Relaxed structures from a DFT study of N at the asymmetric 52.2° grain boundary (3 -4 0)/(2 -11 10) (Σ75) in CsCl-type NiAl

They can include metastable forms and reference structures, such as a clean host or a free molecule. Learned potentials proposed many of the starting structures, and made any amorphous part.

A form of the boundary (Al153N8Ni153), relaxed in r2SCAN:
314
Lattice="8.5913 0 -0.0109 -2.8638 14.3188 0.0048 1.0956 -4.9882 30.3372" pbc="T T T"
Al 0 0 0
Al 2.865 0.008 0.012
Ni 1.421 12.291 0.038
Ni -1.429 12.305 0.102
Ni 4.305 12.302 0.07
Al -0.014 10.295 0.297
Al 2.894 10.296 0.331
Al 5.714 10.287 0.361
Ni 1.451 8.305 0.726
Ni 4.259 8.23 0.823
Ni -1.412 8.256 0.775
Al 0.022 6.305 1.157
Al 2.82 6.275 1.21
Al 5.757 6.271 1.247
Ni 1.363 4.304 1.736
Ni 4.265 4.31 1.67
Ni 7.266 4.322 1.728
Al -0.01 2.275 1.909
Al 2.848 2.306 1.921
Al 5.731 2.32 1.928
Ni 1.427 0.303 2.113
Ni 4.323 0.322 2.069
Ni 7.112 0.302 2.098
Al -0.004 12.612 2.129
Al 2.862 12.57 2.067
Al 5.719 12.594 2.13
Ni -1.384 10.587 2.285
Ni 1.424 10.608 2.273
Ni 4.254 10.521 2.368
Al 0.051 8.624 2.672
Al 5.747 8.583 2.679
Al 2.811 8.576 2.774
Ni -1.28 6.648 3.228
Ni 1.391 6.609 3.159
Ni 4.229 6.575 3.173
Al 2.783 4.583 3.643
Al 5.835 4.599 3.589
Ni 7.164 2.513 3.928
Al 0.011 4.62 3.906
Ni 1.386 2.521 3.975
Ni 4.276 2.624 3.981
Ni 1.466 12.856 4.042
Al -0.058 0.526 4.13
Al 2.888 0.589 4.114
Ni 4.213 12.781 4.078
Al 5.729 0.532 4.237
Al 5.771 10.896 4.234
Ni -1.414 12.927 4.197
Al 2.758 10.823 4.342
Al 0.054 10.871 4.333
Ni -1.393 8.951 4.515
Ni 4.366 8.967 4.578
Ni 1.287 8.789 4.733
Al 5.764 6.967 5.034
Ni 4.368 5.007 5.28
Al 3.001 7.007 5.276
Al -0.279 6.791 5.572
N 0.005 4.884 5.912
Al 5.638 2.917 6.046
Ni 1.352 0.68 6.147
Al 2.745 2.733 6.15
Al -0.142 2.971 6.053
Ni 4.27 10.937 6.095
Ni -1.447 11.23 6.116
Al 5.451 13.004 6.139
Al 0.236 13.086 6.117
Ni 4.289 0.901 6.159
Ni 2.831 13.07 6.22
Ni 7.153 0.93 6.279
N 1.418 7.218 6.27
N 4.348 7.99 6.274
Ni 1.476 10.886 6.369
Al 6.07 9.073 6.672
Ni 6.727 4.868 6.844
N 6.86 7.169 6.836
Al 1.504 5.388 7.053
Ni 3.816 4.506 7.346
Al 4.97 6.596 7.429
Al 1.522 8.696 7.396
Ni 3.93 9.139 7.826
Al -0.338 10.495 7.99
Ni 5.729 11.094 8.12
Al 3.295 11.625 8.102
Al 1.443 -1.228 8.211
Al 5.393 0.221 8.209
Ni 7.648 -0.597 8.313
Ni 2.883 0.743 8.337
Ni 1.048 12.54 8.273
Al 0.476 1.482 8.355
Ni 6.754 2.429 8.361
Al 4.325 2.721 8.705
Ni 1.927 3.558 8.749
Al -1.321 6.939 8.819
Al -0.454 4.294 8.894
Ni 5.664 4.867 9.104
Al 3.308 5.573 9.319
Ni 0.974 6.22 9.374
Ni 4.896 7.449 9.633
Ni 0.142 8.767 9.618
Al 2.566 8.195 9.672
Al 6.274 9.446 9.715
Ni 3.95 10.223 9.985
Al 1.51 10.844 9.985
Ni -0.903 11.512 10.072
Ni 5.756 -1.397 10.19
Al 5.288 12.236 10.175
Al 3.346 -0.75 10.309
Ni 0.961 -0.054 10.314
Al 7.187 0.628 10.38
Ni 4.801 1.196 10.51
Al 2.415 1.886 10.565
Ni 0.069 2.591 10.611
Al 6.269 3.21 10.782
Ni 3.871 3.84 10.932
Al 1.463 4.549 11.056
Ni -0.932 5.27 11.095
Al 5.3 5.852 11.31
Ni 2.901 6.568 11.439
Al 0.532 7.24 11.498
Ni 6.76 7.852 11.496
Al 4.377 8.573 11.732
Ni 1.972 9.262 11.767
Al -0.424 9.876 11.826
Ni 5.799 10.579 11.944
Al 3.389 11.288 12.061
Ni 0.967 11.927 12.121
Al 1.453 -1.699 12.203
Ni 7.654 -1.001 12.303
Al 5.279 -0.382 12.379
Ni 2.885 0.295 12.47
Al 0.509 0.977 12.53
Ni 6.725 1.621 12.639
Al 4.349 2.262 12.742
Ni 1.972 2.937 12.826
Al -0.419 3.618 12.909
Ni 5.807 4.245 13.053
Al 3.402 4.925 13.173
Ni 1.026 5.613 13.267
Al 7.217 6.271 13.354
Ni 4.826 6.93 13.483
Al 2.438 7.631 13.59
Ni 0.041 8.287 13.656
Al 6.259 8.936 13.742
Ni 3.867 9.64 13.872
Al 1.474 10.299 13.933
Ni -0.935 10.954 14.002
Al 5.293 11.647 14.122
Ni 5.764 -2.005 14.228
Al 3.372 -1.348 14.288
Ni 0.988 -0.665 14.382
Al 7.204 0.007 14.486
Ni 4.81 0.647 14.57
Al 2.425 1.332 14.661
Ni 0.047 2.009 14.762
Al 6.257 2.657 14.86
Ni 3.866 3.321 14.947
Al 1.482 4.007 15.054
Ni 7.688 4.667 15.163
Al 5.342 5.323 15.277
Ni 2.957 6.01 15.384
Al 0.566 6.673 15.471
Ni 6.776 7.321 15.569
Al 4.398 7.999 15.67
Ni 2.013 8.683 15.761
Al -0.381 9.324 15.845
Ni 5.835 9.995 15.949
Al 3.451 10.678 16.043
Ni 1.059 11.335 16.103
Al 1.53 -2.316 16.209
Ni 7.758 -1.623 16.33
Al 5.349 -0.969 16.398
Ni 2.956 -0.309 16.459
Al 0.564 0.395 16.589
Ni 6.782 1.044 16.675
Al 4.385 1.7 16.741
Ni 1.997 2.401 16.848
Al -0.394 3.06 16.977
Ni 5.797 3.718 17.064
Al 3.421 4.406 17.158
Ni 1.016 5.085 17.278
Al 7.242 5.713 17.422
Ni 4.851 6.394 17.505
Al 2.474 7.068 17.589
Ni 0.098 7.709 17.692
Al 6.314 8.353 17.801
Ni 3.938 9.036 17.861
Al 1.544 9.712 17.952
Ni -0.831 10.332 18.028
Al 5.37 11.03 18.128
Ni 5.856 -2.597 18.21
Al 3.435 -1.957 18.27
Ni 1.024 -1.248 18.387
Al 7.247 -0.546 18.505
Ni 4.851 0.068 18.564
Al 2.446 0.758 18.599
Ni 0.063 1.479 18.835
Al 6.291 2.09 18.833
Ni 3.922 2.763 18.892
Al 1.523 3.479 19.021
Ni 7.755 4.06 19.236
Al 5.36 4.781 19.275
Ni 2.952 5.491 19.399
Al 0.554 6.12 19.549
Ni 6.754 6.74 19.721
Al 4.408 7.444 19.766
Ni 2.022 8.134 19.821
Al -0.364 8.702 19.951
Ni 5.862 9.384 20.017
Al 3.477 10.08 20.022
Ni 1.067 10.728 20.141
Al 1.535 -2.905 20.156
Ni 7.727 -2.182 20.259
Al 5.313 -1.513 20.346
Ni 2.873 -0.892 20.346
Al 0.549 -0.116 20.616
Ni 6.681 0.563 20.713
Al 4.257 1.136 20.659
Ni 1.927 1.881 20.698
Ni 5.849 3.111 20.957
Al 3.515 3.758 21.012
Ni 1.159 4.463 21.227
Al 7.277 5.037 21.437
Al 8.144 2.392 21.512
Ni 4.896 5.773 21.582
Al 2.498 6.61 21.626
Ni 0.069 6.902 21.97
Al 6.347 7.848 21.976
Ni 3.94 8.588 21.994
Ni -0.825 9.928 22.018
Ni 5.775 -3.21 22.058
Al 1.43 9.109 22.122
Al 5.38 10.558 22.12
Al 3.528 -2.294 22.229
Ni 1.094 -1.763 22.211
Al 7.161 -1.164 22.341
Ni 2.893 0.192 22.505
Al 5.301 0.635 22.936
Al 1.853 2.735 22.902
Ni 3.007 4.824 22.985
Al 5.319 3.943 23.278
N -0.037 2.162 23.495
Ni 0.096 4.463 23.487
Al 0.753 0.258 23.659
Ni 5.347 -1.555 23.962
Ni 3.992 -3.74 24.111
N 2.475 1.341 24.057
N 5.406 2.113 24.061
Ni -0.33 8.401 24.052
Al 6.587 -3.755 24.214
Al 1.372 -3.673 24.192
Ni 8.27 -1.9 24.215
Ni 2.553 -1.607 24.236
Al 4.078 6.598 24.181
Ni 2.534 8.43 24.172
Ni 5.471 8.65 24.184
Al 1.185 6.414 24.285
Al 6.965 6.359 24.278
N 6.818 4.447 24.419
Al 7.102 2.539 24.759
Al 3.822 2.323 25.055
Ni 2.455 4.324 25.051
Al 1.059 2.364 25.297
Ni 5.536 0.542 25.598
Ni 2.457 0.364 25.753
Ni 8.216 0.38 25.816
Al 4.065 -1.493 25.989
Al 6.769 -1.54 25.998
Ni 8.237 -3.596 26.134
Al 1.052 -1.565 26.097
Al 1.094 8.798 26.094
Al 3.936 8.741 26.217
Al 6.881 8.805 26.201
Ni 2.61 -3.45 26.253
Ni 5.357 -3.526 26.289
Ni 2.547 6.707 26.35
Al 6.813 4.71 26.425
Ni -0.341 6.817 26.403
Ni 5.437 6.81 26.356
Al 0.988 4.732 26.742
Al 4.04 4.748 26.688
Ni 8.103 2.682 27.104
Ni 5.432 2.722 27.172
Ni 2.594 2.756 27.158
Al 4.013 0.755 27.557
Al 1.076 0.748 27.652
Al 6.772 0.706 27.659
Ni 8.207 -1.257 28.046
Ni 2.569 -1.19 27.963
Ni 5.399 -1.278 28.058
Al 1.104 -3.264 28.201
Al 6.827 -3.282 28.202
Ni -0.289 9.029 28.233
Ni 5.396 9.027 28.219
Al 3.961 -3.239 28.264
Ni 2.501 9.009 28.262
Al 1.092 7.01 28.403
Al 3.975 7.025 28.41
Al 6.833 7.056 28.422
Ni -0.443 5.008 28.603
Ni 5.46 5.027 28.595
Ni 2.558 5.02 28.661
Al 1.066 3.059 29.084
Al 4.003 3.055 29.121
Al 6.802 3.025 29.174
Ni 2.564 1.101 29.508
Ni 5.373 1.026 29.605
Ni 8.235 1.074 29.556
Al 1.11 -0.957 29.97
Al 3.929 -0.965 30
Al 6.838 -0.964 30.034
Ni 8.252 -2.974 30.229
Ni 2.518 -2.971 30.261
Ni 5.402 -2.961 30.293
Al 3.958 9.323 30.319

The guest in the perfect crystal (Al72NNi72), relaxed in r2SCAN:
145
Lattice="12.8071 0 0 6.4036 11.455 0 2.5614 -5.7275 11.5264" pbc="T T T"
Ni 6.364 -0.005 0.018
Ni 12.816 2.839 0.023
Ni 6.398 2.872 0
Ni 6.401 5.739 0.001
Ni 6.405 8.623 0.026
Al 8.304 1.438 0.639
Al 1.961 1.473 0.572
Al 8.327 4.295 0.636
Al 14.734 4.307 0.623
Al 8.328 7.155 0.629
Al 14.732 7.16 0.63
Al 8.362 9.987 0.571
Al 14.71 10.018 0.637
Ni 3.873 -0.001 1.262
Ni 10.208 0.003 1.259
Ni 10.253 2.844 1.298
Ni 3.855 2.892 1.268
Ni 3.845 5.74 1.275
Ni 10.247 5.719 1.27
Ni 10.258 8.566 1.262
Ni 16.657 8.615 1.302
Al 5.766 1.449 1.921
Al 12.177 1.405 1.947
Al 5.759 4.317 1.913
Al 12.168 4.294 1.922
Al 12.164 7.14 1.908
Al 5.764 7.166 1.927
Al 12.17 10.005 1.921
Al 18.579 10.057 1.948
Ni 1.649 -0.002 2.377
Ni 14.104 2.902 2.549
Ni 14.091 5.728 2.55
Ni 7.652 0.001 2.55
Ni 7.66 2.907 2.557
Ni 7.684 5.732 2.553
Ni 14.067 8.55 2.557
Ni 7.698 8.56 2.551
Al 3.279 -1.475 3.207
Al 9.527 -1.472 3.193
N 12.805 0.002 3.2
Al 3.277 1.475 3.207
Al 9.525 1.478 3.193
Al 9.597 4.309 3.203
Al 16.013 4.309 3.197
Al 9.61 7.149 3.197
Al 16.001 7.149 3.203
Ni 5.152 0.002 3.85
Ni 5.14 2.908 3.843
Ni 11.509 2.898 3.849
Ni 11.524 5.726 3.847
Ni 11.547 8.551 3.842
Ni 17.923 5.731 3.85
Ni 17.91 8.556 3.851
Ni 11.154 0.005 4.023
Al 7.038 -1.446 4.479
Al 13.434 -1.402 4.452
Al 13.436 1.402 4.452
Al 7.037 1.454 4.479
Al 7.044 4.319 4.492
Al 13.444 4.292 4.473
Al 13.449 7.141 4.487
Al 7.039 7.165 4.478
Ni 2.596 0 5.141
Ni 8.931 0.004 5.137
Ni 15.357 2.844 5.098
Ni 8.949 2.892 5.138
Ni 8.96 5.739 5.13
Ni 15.362 5.718 5.125
Ni 8.955 8.614 5.102
Ni 15.352 8.567 5.132
Al 10.843 -1.47 5.828
Al 4.5 -1.435 5.761
Al 4.497 1.44 5.763
Al 10.846 1.471 5.829
Al 10.88 4.303 5.771
Al 17.282 4.298 5.769
Al 10.881 7.163 5.764
Al 17.281 7.151 5.777
Ni 6.406 -2.868 6.4
Ni 12.795 -2.836 6.377
Ni 6.44 0.008 6.382
Ni 12.807 -0.005 6.438
Ni 12.802 2.835 6.374
Ni 6.399 2.875 6.405
Ni 12.806 5.719 6.399
Ni 19.21 5.739 6.417
Al 14.729 -1.426 7.04
Al 14.73 1.421 7.037
Al 14.724 4.283 7.033
Al 14.723 7.147 7.049
Al 8.319 7.178 7.034
Al 8.318 -1.436 7.055
Al 8.317 1.446 7.058
Al 8.317 4.309 7.051
Ni 3.84 -2.855 7.678
Ni 10.224 -2.88 7.709
Ni 3.846 0.002 7.68
Ni 10.237 0 7.721
Ni 10.229 2.879 7.709
Ni 16.64 2.863 7.678
Ni 10.245 5.736 7.681
Ni 16.651 5.723 7.699
Al 5.771 -1.421 8.308
Al 12.16 -1.442 8.335
Al 5.765 1.438 8.319
Al 12.164 1.429 8.325
Al 12.17 4.288 8.305
Al 18.565 4.298 8.328
Al 12.17 7.164 8.31
Al 18.566 7.167 8.323
Ni 7.683 -2.862 8.963
Ni 14.086 -2.862 8.963
Ni 7.685 0.013 8.971
Ni 14.083 -0.011 8.969
Ni 7.678 2.876 8.975
Ni 14.091 2.854 8.951
Ni 14.083 5.718 8.955
Ni 20.493 5.742 8.958
Al 3.205 -4.282 9.592
Al 9.595 -4.304 9.618
Al 9.599 -1.434 9.616
Al 16.01 -1.437 9.604
Al 9.599 1.443 9.621
Al 16.011 1.433 9.599
Al 9.605 4.302 9.602
Al 16.004 4.292 9.608
Ni 11.526 -2.869 10.248
Ni 5.141 -2.844 10.218
Ni 5.118 0.008 10.227
Ni 11.524 -0.005 10.245
Ni 11.54 2.852 10.217
Ni 17.936 2.868 10.249
Ni 11.532 5.731 10.205
Ni 17.923 5.729 10.246
Al 7.048 -4.288 10.871
Al 13.444 -4.298 10.887
Al 7.046 -1.417 10.877
Al 13.45 -1.448 10.892
Al 7.045 1.447 10.893
Al 13.451 1.422 10.875
Al 13.452 4.285 10.868
Al 19.846 4.31 10.889
Ni 15.366 -0.008 11.509
Ni 15.37 2.856 11.522
Ni 8.962 5.736 11.488
